Relaxed structures: Fm-3m Rb2O(100) on P42/mnm MgF2(100)

2 cells of Rb2O(100) on 3 of MgF2(100), with [011] along [010]; the film is strained by −3.3% and −4.2% in the plane and +1.2% along its normal. The learned potential PET-MAD placed the film on the substrate, for up to three pairs of terminations. DFT then relaxed up to 6 Å on each side of the interface, with the rest of the substrate held and the rest of the film rigid, and the same atoms of each slab alone.

The interface (48 F, 24 Mg, 12 O and 24 Rb atoms), relaxed in r2SCAN+rVV10:
108
Lattice="0 4.5863 0 -9.08 0 0 0 0 53.76" pbc="T T F"
F -6.054 1.638 6.741
F -3.028 1.638 6.741
F -0.001 1.638 6.741
Mg -7.567 2.237 7.723
Mg -4.541 2.237 7.723
Mg -1.514 2.237 7.723
F -6.054 3.308 8.57
F -3.027 3.308 8.57
F 0 3.308 8.57
F -7.567 0.953 9.183
F -4.541 0.953 9.183
F -1.514 0.953 9.183
Mg -6.054 0.003 10.061
Mg -3.027 0.003 10.061
Mg -0.001 0.003 10.061
F -7.567 3.659 10.949
F -4.54 3.659 10.949
F -1.514 3.659 10.949
F -6.053 1.375 11.47
F -3.027 1.375 11.47
F 0 1.375 11.47
Mg -7.567 2.293 12.371
Mg -4.54 2.293 12.371
Mg -1.513 2.293 12.371
F -6.053 3.198 13.275
F -3.027 3.198 13.275
F 0 3.198 13.275
F -7.567 0.905 13.759
F -4.54 0.905 13.759
F -1.513 0.905 13.759
Mg -6.053 0 14.664
Mg -3.027 0 14.664
Mg 0 0 14.664
F -7.567 3.682 15.569
F -4.54 3.682 15.569
F -1.513 3.682 15.569
F -6.053 1.388 16.052
F -3.027 1.388 16.052
F 0 1.388 16.052
Mg -7.567 2.293 16.957
Mg -4.54 2.293 16.957
Mg -1.513 2.293 16.957
F -6.053 3.198 17.862
F -3.027 3.198 17.862
F 0 3.198 17.862
F -7.567 0.905 18.345
F -4.54 0.905 18.345
F -1.513 0.905 18.345
Mg -6.053 0 19.25
Mg -3.027 0 19.25
Mg 0 0 19.25
F -7.564 3.67 20.153
F -4.539 3.67 20.161
F -1.517 3.67 20.154
F -6.049 1.375 20.671
F -3.03 1.376 20.672
F -0.001 1.369 20.67
Mg -7.562 2.296 21.564
Mg -4.539 2.295 21.581
Mg -1.52 2.296 21.567
F -0.001 3.233 22.433
F -6.05 3.233 22.472
F -3.03 3.234 22.482
F -7.563 0.996 23.032
F -1.518 0.996 23.037
F -4.54 0.99 23.055
Mg -9.078 4.54 23.856
Mg -6.067 4.536 23.92
Mg -3.017 4.54 23.935
F -7.598 3.918 24.88
F -1.477 3.936 24.895
F -4.547 4.013 24.968
Rb -4.671 1.954 27.109
Rb -0.129 2.26 27.102
O -6.946 1.921 28.605
O -2.396 1.922 28.593
Rb -6.943 4.221 30.007
Rb -2.402 4.221 29.999
Rb -4.673 1.927 30.429
Rb -0.134 1.916 30.423
O -4.673 4.222 31.986
O -0.135 4.218 31.986
Rb -4.674 1.928 33.665
Rb -0.134 1.928 33.665
Rb -6.944 4.221 33.665
Rb -2.404 4.221 33.665
O -6.944 1.928 35.361
O -2.404 1.928 35.361
Rb -4.674 1.928 37.057
Rb -0.134 1.928 37.057
Rb -6.944 4.221 37.057
Rb -2.404 4.221 37.057
O -4.674 4.221 38.753
O -0.134 4.221 38.753
Rb -4.674 1.928 40.449
Rb -0.134 1.928 40.449
Rb -6.944 4.221 40.449
Rb -2.404 4.221 40.449
O -6.949 1.93 42.117
O -2.409 1.93 42.117
Rb -6.948 4.223 43.669
Rb -2.408 4.223 43.669
Rb -4.681 1.925 44.117
Rb -0.141 1.925 44.117
O -4.691 4.221 45.531
O -0.151 4.221 45.531
Rb -6.952 4.182 47.037
Rb -2.412 4.182 47.037

The strained slab of Fm-3m Rb2O(100) alone (12 O and 24 Rb atoms), relaxed in r2SCAN+rVV10:
36
Lattice="0 4.5863 0 -9.08 0 0 0 0 33.6" pbc="T T F"
Rb -0.124 1.435 6.887
Rb -4.663 2.418 6.88
O -6.935 1.942 8.284
O -2.395 1.938 8.284
Rb -6.938 4.234 9.744
Rb -2.398 4.232 9.746
Rb -4.668 1.918 10.155
Rb -0.127 1.963 10.156
O -4.673 4.222 11.686
O -0.132 4.241 11.687
Rb -4.673 1.936 13.388
Rb -0.133 1.936 13.388
Rb -6.943 4.229 13.388
Rb -2.403 4.229 13.388
O -6.943 1.936 15.085
O -2.403 1.936 15.085
Rb -4.673 1.936 16.78
Rb -0.133 1.936 16.78
Rb -6.943 4.229 16.78
Rb -2.403 4.229 16.78
O -4.673 4.229 18.477
O -0.133 4.229 18.477
Rb -4.673 1.936 20.172
Rb -0.133 1.936 20.172
Rb -6.943 4.229 20.172
Rb -2.403 4.229 20.172
O -6.949 1.938 21.841
O -2.409 1.938 21.841
Rb -6.947 4.231 23.392
Rb -2.407 4.231 23.392
Rb -4.68 1.933 23.84
Rb -0.14 1.933 23.84
O -4.691 4.229 25.255
O -0.151 4.229 25.255
Rb -6.951 4.19 26.76
Rb -2.411 4.19 26.76
